Relaxed point defects in Mg2CdSe3 (Cc)

Each is one defect in a periodic cell, named by the atoms that it adds and removes. Nearby atoms may have rearranged, and its site needn't be the most stable one. Unless it was free, the lattice is the bulk crystal's, which may come from another functional.

One interstitial N atom (Cd8Mg16NSe24, atomic moments summing to 0.7 μB), loosely relaxed in r2SCAN+rVV10:
49
Lattice="6.1136 -6.3454 -6.9047 6.1136 6.3454 -6.9047 8.5395 -6.3454 6.9172" pbc="T T T"
Mg 11.006 -1.003 -10.423
Se 9.771 -3.06 -9.579
Se 9.83 1.069 -9.479
Se 13.355 -1.24 -9.448
Mg 9.618 -3.171 -7.033
Mg 13.413 -5.277 -6.874
Cd 6.139 -1.057 -6.868
Mg 9.782 1.002 -6.922
N 8.092 -4.53 -6.757
Cd 13.418 -1.115 -6.786
Se 15.852 -5.231 -6.075
Se 12.103 -3.24 -6.05
Se 12.202 1.139 -6.111
Se 8.629 -1.058 -5.983
Se 8.479 3.004 -6.002
Se 9.228 -5.439 -5.643
Mg 4.873 -3.173 -3.461
Mg 12.174 -3.233 -3.491
Cd 12.183 1.06 -3.464
Mg 12.232 -7.435 -3.402
Cd 15.858 -5.277 -3.425
Mg 8.574 -1.087 -3.438
Cd 4.914 1.092 -3.42
Mg 8.548 3.101 -3.437
Cd 8.492 -5.388 -3.071
Se 10.943 -9.468 -2.556
Se 14.656 -7.483 -2.601
Se 7.281 -3.121 -2.554
Se 14.583 -3.114 -2.578
Se 3.634 -1.095 -2.603
Se 10.986 -1.14 -2.621
Se 11.086 -5.336 -2.476
Se 7.397 0.997 -2.525
Mg 14.719 -11.467 -0.085
Mg 10.973 -9.498 0.009
Mg 7.413 -3.167 0.013
Mg 14.636 -3.119 -0.018
Cd 3.806 -1.371 -0.002
Cd 11.077 -1.026 0.025
Mg 11.033 -5.306 0.069
Se 13.611 -0.934 0.85
Se 13.363 -9.535 0.906
Se 9.827 -7.399 0.919
Se 13.445 -5.204 0.852
Se 9.814 -3.211 0.863
Se 6.258 -1.103 0.942
Mg 9.786 -3.197 3.425
Mg 9.74 -7.412 3.473
Se 8.575 -5.286 4.264

One interstitial N atom (Cd8Mg16NSe24, charge +2, atomic moments summing to 0.7 μB), loosely relaxed in r2SCAN+rVV10:
49
Lattice="6.1136 -6.3454 -6.9047 6.1136 6.3454 -6.9047 8.5395 -6.3454 6.9172" pbc="T T T"
Mg 10.953 -1.008 -10.405
Se 9.72 -3.07 -9.523
Se 13.369 -1.174 -9.514
Se 9.84 1.091 -9.456
Mg 9.622 -3.177 -6.995
Mg 6.385 -5.23 -6.946
Mg 13.451 -5.207 -6.94
Mg 9.783 0.902 -6.902
Cd 13.363 -1.142 -6.822
N 8.454 -4.889 -6.397
Se 15.853 -5.216 -6.087
Se 12.206 1.139 -6.078
Se 12.035 -3.28 -6.031
Se 8.545 -1.122 -5.983
Se 8.465 2.947 -6.009
Se 9.448 -5.821 -5.391
Mg 4.87 -3.216 -3.588
Mg 12.192 -3.135 -3.472
Cd 4.918 1.166 -3.501
Mg 12.209 -7.391 -3.356
Cd 15.881 -5.229 -3.444
Mg 8.587 -0.991 -3.435
Cd 12.283 1.086 -3.402
Mg 8.618 3.15 -3.441
Se 3.64 -1.088 -2.832
Se 14.633 -7.421 -2.664
Se 10.988 -9.45 -2.565
Cd 8.328 -5.202 -2.567
Se 10.969 -5.248 -2.551
Se 14.587 -3.087 -2.594
Se 10.99 -1.074 -2.623
Se 7.378 1.09 -2.575
Se 7.182 -2.931 -2.459
Cd 3.878 -1.84 -0.423
Mg 11.046 -9.529 -0.005
Cd 14.609 -7.38 -0.014
Mg 14.609 -3.127 -0.047
Cd 11.11 -0.987 0.019
Mg 10.929 -5.277 0.087
Mg 7.31 -3.077 0.119
Se 13.491 -9.628 0.811
Se 9.788 -7.435 0.83
Se 13.369 -5.195 0.775
Se 9.741 -3.143 0.842
Se 13.637 -0.952 0.874
Se 6.001 -0.922 0.921
Mg 9.701 -7.403 3.383
Mg 9.758 -3.15 3.399
Se 8.686 -5.268 4.329
